Relaxed crystal structures

LaMo5O8 (P21/c), relaxed in r2SCAN:
{"group": "P2_1/c", "cell": {"a": 7.563, "b": 9.138, "c": 9.911, "beta": 109.13}, "sites": [["La", "4e", 0.237, 0.0039, 0.4613], ["Mo", "4e", 0.105, 0.6131, 0.4864], ["Mo", "4e", 0.1169, 0.1176, 0.8239], ["Mo", "4e", 0.3096, 0.6298, 0.2996], ["Mo", "4e", 0.3292, 0.1278, 0.1161], ["Mo", "4e", 0.4968, 0.6222, 0.586], ["O", "4e", 0.1033, 0.5065, 0.1521], ["O", "4e", 0.1042, 0.7372, 0.8284], ["O", "4e", 0.1087, 0.2479, 0.488], ["O", "4e", 0.1178, 0.0081, 0.1721], ["O", "4e", 0.2945, 0.745, 0.1164], ["O", "4e", 0.3017, 0.2433, 0.2889], ["O", "4e", 0.4875, 0.001, 0.7319], ["O", "4e", 0.4979, 0.7217, 0.9344]]}

LaMo5O8 (P21/c), relaxed in PBEsol:
{"group": "P2_1/c", "cell": {"a": 7.527, "b": 9.066, "c": 9.861, "beta": 109.18}, "sites": [["La", "4e", 0.2378, 0.0033, 0.4627], ["Mo", "4e", 0.1037, 0.6144, 0.4871], ["Mo", "4e", 0.1159, 0.1177, 0.824], ["Mo", "4e", 0.3082, 0.6295, 0.2989], ["Mo", "4e", 0.3271, 0.1279, 0.1166], ["Mo", "4e", 0.4968, 0.6215, 0.5859], ["O", "4e", 0.1023, 0.5058, 0.1519], ["O", "4e", 0.104, 0.7368, 0.8288], ["O", "4e", 0.1081, 0.2463, 0.4874], ["O", "4e", 0.1182, 0.0076, 0.1734], ["O", "4e", 0.2945, 0.7438, 0.1159], ["O", "4e", 0.3002, 0.2433, 0.2895], ["O", "4e", 0.4868, 0.0017, 0.7315], ["O", "4e", 0.4984, 0.7226, 0.934]]}
